Relaxed structures: Pm-3m LaMg(111) on P63/mmc Ru(0001)

3 cells of LaMg(111) on 13 of Ru(0001), with [11-2] along [7-5-20]; the film is strained by +0.2% and +0.2% in the plane and +0.0% along its normal. The learned potential PET-MAD placed the film on the substrate, for up to three pairs of terminations. DFT then relaxed up to 6 Å on each side of the interface, with the rest of the substrate held and the rest of the film rigid, and the same atoms of each slab alone.

The interface (18 La, 18 Mg and 78 Ru atoms), relaxed in r2SCAN+rVV10:
114
Lattice="-2.6992 9.3502 0 -6.7479 -7.0126 0 0 0 38.4" pbc="T T F"
Ru -6.747 -5.455 7.087
Ru -5.397 -3.118 7.087
Ru -6.747 -0.78 7.087
Ru -4.048 -0.78 7.087
Ru -1.349 -0.78 7.087
Ru -8.097 1.557 7.087
Ru -5.397 1.557 7.087
Ru -2.698 1.557 7.087
Ru -6.747 3.895 7.087
Ru -4.048 3.895 7.087
Ru -1.349 3.895 7.087
Ru -5.397 6.232 7.087
Ru -2.698 6.232 7.087
Ru -6.748 -3.896 9.139
Ru -4.049 -3.896 9.139
Ru -8.097 -1.558 9.139
Ru -5.398 -1.558 9.139
Ru -2.699 -1.558 9.139
Ru -6.748 0.78 9.139
Ru -4.049 0.78 9.139
Ru -1.349 0.78 9.139
Ru -8.097 3.117 9.139
Ru -5.398 3.117 9.139
Ru -2.699 3.117 9.139
Ru -4.049 5.455 9.139
Ru -2.699 7.792 9.139
Ru -6.749 -5.455 11.29
Ru -5.399 -3.118 11.29
Ru -6.749 -0.78 11.29
Ru -4.049 -0.78 11.29
Ru -1.35 -0.78 11.29
Ru -8.098 1.557 11.29
Ru -5.399 1.557 11.29
Ru -2.7 1.557 11.29
Ru -6.749 3.895 11.29
Ru -4.049 3.895 11.29
Ru -1.35 3.895 11.29
Ru -5.399 6.232 11.29
Ru -2.7 6.232 11.29
Ru -6.732 -3.89 13.425
Ru -5.385 -1.554 13.431
Ru -2.698 -1.551 13.443
Ru -6.757 0.801 13.429
Ru -4.05 0.781 13.445
Ru -1.356 0.787 13.446
Ru -2.703 3.118 13.428
Ru -4.058 5.453 13.431
Ru -2.7 7.809 13.429
Ru -4.049 -3.885 13.45
Ru -8.098 -1.552 13.45
Ru -8.098 3.121 13.45
Ru -5.395 3.122 13.452
Ru -6.699 -0.762 15.517
Ru -5.414 1.555 15.549
Ru -1.356 3.84 15.511
Ru -2.742 6.261 15.515
Ru -6.738 -5.441 15.55
Ru -5.404 -3.092 15.558
Ru -4.052 -0.791 15.559
Ru -1.342 -0.782 15.553
Ru -8.117 1.539 15.565
Ru -2.709 1.566 15.552
Ru -6.75 3.892 15.574
Ru -4.02 3.886 15.562
Ru -5.382 6.214 15.552
Ru -8.097 -1.561 17.448
Ru -6.707 -3.837 17.644
Ru -4.037 -3.819 17.636
Ru -2.706 -1.626 17.641
Ru -6.817 0.787 17.64
Ru -4.103 0.813 17.641
Ru -1.276 0.802 17.634
Ru -8.167 3.071 17.648
Ru -5.318 3.069 17.647
Ru -5.394 -1.524 17.728
Ru -2.655 3.09 17.729
Ru -4.022 5.388 17.657
Ru -2.733 7.768 17.723
La -2.679 0.028 19.801
La -6.729 3.929 19.78
La -8.1 -1.572 19.859
Mg -7.249 -4.754 20.04
Mg -5.731 0.769 20.024
Mg -4.518 6.364 20.044
La -4.984 -2.363 21.017
La -8.9 1.548 21.029
La -3.619 3.198 21.019
Mg -8.083 -1.559 22.909
Mg -2.682 -0.001 22.861
Mg -6.735 3.909 22.881
La -5.834 0.787 23.54
La -4.494 6.253 23.549
La -7.196 -4.679 23.55
Mg -4.931 -2.332 24.883
Mg -8.98 1.564 24.883
Mg -3.582 3.122 24.883
La -8.08 -1.553 26.027
La -2.682 0.006 26.027
La -6.731 3.901 26.027
Mg -7.18 -4.672 27.126
Mg -5.83 0.782 27.126
Mg -4.481 6.236 27.126
La -4.933 -2.339 28.26
La -8.982 1.557 28.26
La -3.583 3.116 28.26
Mg -8.076 -1.566 29.599
Mg -2.677 -0.008 29.599
Mg -6.726 3.888 29.599
La -7.176 -4.683 30.484
La -5.826 0.771 30.484
La -4.476 6.225 30.484
Mg -4.924 -2.344 31.406
Mg -8.973 1.552 31.406
Mg -3.574 3.11 31.406

The strained slab of Pm-3m LaMg(111) alone (18 La and 18 Mg atoms), relaxed in r2SCAN+rVV10:
36
Lattice="-2.6992 9.3502 0 -6.7479 -7.0126 0 0 0 25.6" pbc="T T F"
La -8.098 -1.547 6.738
La -2.7 0.011 6.738
La -6.749 3.907 6.738
Mg -7.212 -4.661 7.767
Mg -5.862 0.794 7.767
Mg -4.513 6.248 7.767
La -4.952 -2.326 8.895
La -9.001 1.569 8.895
La -3.602 3.128 8.895
Mg -8.096 -1.55 10.06
Mg -2.697 0.009 10.06
Mg -6.746 3.905 10.06
La -7.198 -4.667 11.145
La -5.848 0.787 11.145
La -4.499 6.242 11.145
Mg -4.944 -2.332 12.32
Mg -8.993 1.564 12.32
Mg -3.595 3.122 12.32
La -8.093 -1.553 13.465
La -2.695 0.006 13.465
La -6.744 3.902 13.465
Mg -7.193 -4.672 14.563
Mg -5.843 0.782 14.563
Mg -4.494 6.236 14.563
La -4.946 -2.338 15.698
La -8.995 1.557 15.698
La -3.596 3.116 15.698
Mg -8.089 -1.566 17.037
Mg -2.69 -0.008 17.037
Mg -6.739 3.888 17.037
La -7.189 -4.683 17.922
La -5.839 0.771 17.922
La -4.489 6.225 17.922
Mg -4.937 -2.344 18.843
Mg -8.986 1.552 18.843
Mg -3.587 3.111 18.843

The interface (18 La, 18 Mg and 78 Ru atoms), relaxed in r2SCAN+rVV10:
114
Lattice="-2.6992 9.3502 0 -6.7479 -7.0126 0 0 0 38.4" pbc="T T F"
Ru -6.747 -5.455 6.843
Ru -5.397 -3.118 6.843
Ru -6.747 -0.78 6.843
Ru -4.048 -0.78 6.843
Ru -1.349 -0.78 6.843
Ru -8.097 1.557 6.843
Ru -5.397 1.557 6.843
Ru -2.698 1.557 6.843
Ru -6.747 3.895 6.843
Ru -4.048 3.895 6.843
Ru -1.349 3.895 6.843
Ru -5.397 6.232 6.843
Ru -2.698 6.232 6.843
Ru -6.748 -3.896 8.896
Ru -4.049 -3.896 8.896
Ru -8.097 -1.558 8.896
Ru -5.398 -1.558 8.896
Ru -2.699 -1.558 8.896
Ru -6.748 0.78 8.896
Ru -4.049 0.78 8.896
Ru -1.349 0.78 8.896
Ru -8.097 3.117 8.896
Ru -5.398 3.117 8.896
Ru -2.699 3.117 8.896
Ru -4.049 5.455 8.896
Ru -2.699 7.792 8.896
Ru -6.749 -5.455 11.047
Ru -5.399 -3.118 11.047
Ru -6.749 -0.78 11.047
Ru -4.049 -0.78 11.047
Ru -1.35 -0.78 11.047
Ru -8.098 1.557 11.047
Ru -5.399 1.557 11.047
Ru -2.7 1.557 11.047
Ru -6.749 3.895 11.047
Ru -4.049 3.895 11.047
Ru -1.35 3.895 11.047
Ru -5.399 6.232 11.047
Ru -2.7 6.232 11.047
Ru -6.738 -3.887 13.195
Ru -4.044 -3.88 13.206
Ru -8.1 -1.552 13.2
Ru -5.393 -1.557 13.195
Ru -2.691 -1.557 13.205
Ru -6.747 0.788 13.183
Ru -4.043 0.784 13.199
Ru -1.349 0.78 13.198
Ru -8.097 3.128 13.199
Ru -5.392 3.128 13.197
Ru -2.707 3.13 13.197
Ru -4.056 5.462 13.206
Ru -2.702 7.801 13.193
Ru -6.752 -5.453 15.293
Ru -5.398 -3.121 15.336
Ru -6.739 -0.765 15.284
Ru -4.031 -0.796 15.31
Ru -1.346 -0.783 15.334
Ru -8.079 1.544 15.288
Ru -5.411 1.546 15.288
Ru -2.69 1.559 15.292
Ru -6.746 3.91 15.309
Ru -4.047 3.894 15.339
Ru -1.347 3.88 15.288
Ru -5.394 6.231 15.341
Ru -2.717 6.222 15.31
Ru -8.063 -1.579 17.342
Ru -4.043 0.806 17.345
Ru -8.123 3.1 17.344
Ru -6.757 -3.938 17.413
Ru -4.028 -3.9 17.446
Ru -5.401 -1.496 17.362
Ru -6.741 0.776 17.434
Ru -1.371 0.814 17.413
Ru -5.447 3.077 17.369
Ru -2.645 3.114 17.404
Ru -4.045 5.461 17.447
Ru -2.629 7.758 17.363
Ru -2.695 -1.56 17.452
Mg -5.618 -2.873 19.549
Mg -0.984 -0.697 19.549
Mg -4.116 3.555 19.547
La -4.173 0.159 19.933
Mg -1.33 2.335 19.947
La -7.462 3.282 19.919
La -1.787 5.9 19.922
Mg -5.379 6.223 19.973
Mg -6.741 0.777 21.985
La -5.798 -2.535 22.788
La -4.391 3.293 22.784
La -3.369 8.609 22.789
Mg -3.804 0.059 23.788
Mg -7.62 3.721 23.785
Mg -2.129 5.587 23.781
La -6.771 0.787 25.005
La -1.373 2.345 25.005
La -5.421 6.241 25.005
Mg -5.871 -2.33 26.149
Mg -4.522 3.124 26.149
Mg -3.172 8.579 26.149
La -3.623 0.004 27.245
La -7.671 3.9 27.245
La -2.273 5.459 27.245
Mg -6.768 0.781 28.454
Mg -1.37 2.339 28.454
Mg -5.418 6.235 28.454
La -5.868 -2.341 29.611
La -4.518 3.114 29.611
La -3.168 8.568 29.611
Mg -3.615 -0.007 30.607
Mg -7.664 3.889 30.607
Mg -2.266 5.447 30.607
La -6.764 0.768 31.706
La -1.365 2.326 31.706
La -5.414 6.222 31.706

The strained slab of Pm-3m LaMg(111) alone (18 La and 18 Mg atoms), relaxed in r2SCAN+rVV10:
36
Lattice="-2.6992 9.3502 0 -6.7479 -7.0126 0 0 0 25.6" pbc="T T F"
Mg -5.861 -2.32 6.711
Mg -4.529 3.127 6.711
Mg -3.164 8.57 6.71
La -3.614 0.016 7.699
La -7.679 3.909 7.699
La -2.27 5.455 7.699
Mg -6.76 0.787 8.525
Mg -1.362 2.345 8.548
Mg -5.412 6.24 8.524
La -5.857 -2.326 9.914
La -4.516 3.126 9.914
La -3.161 8.573 9.914
Mg -3.608 0.01 11.026
Mg -7.664 3.904 11.026
Mg -2.26 5.457 11.027
La -6.759 0.786 12.141
La -1.361 2.344 12.141
La -5.41 6.24 12.141
Mg -5.859 -2.331 13.285
Mg -4.51 3.123 13.285
Mg -3.16 8.577 13.285
La -3.611 0.003 14.381
La -7.66 3.899 14.381
La -2.261 5.458 14.381
Mg -6.756 0.78 15.59
Mg -1.358 2.338 15.59
Mg -5.407 6.234 15.59
La -5.856 -2.342 16.747
La -4.506 3.113 16.747
La -3.157 8.567 16.747
Mg -3.603 -0.008 17.743
Mg -7.652 3.888 17.743
Mg -2.254 5.446 17.743
La -6.752 0.767 18.842
La -1.354 2.325 18.842
La -5.402 6.221 18.842
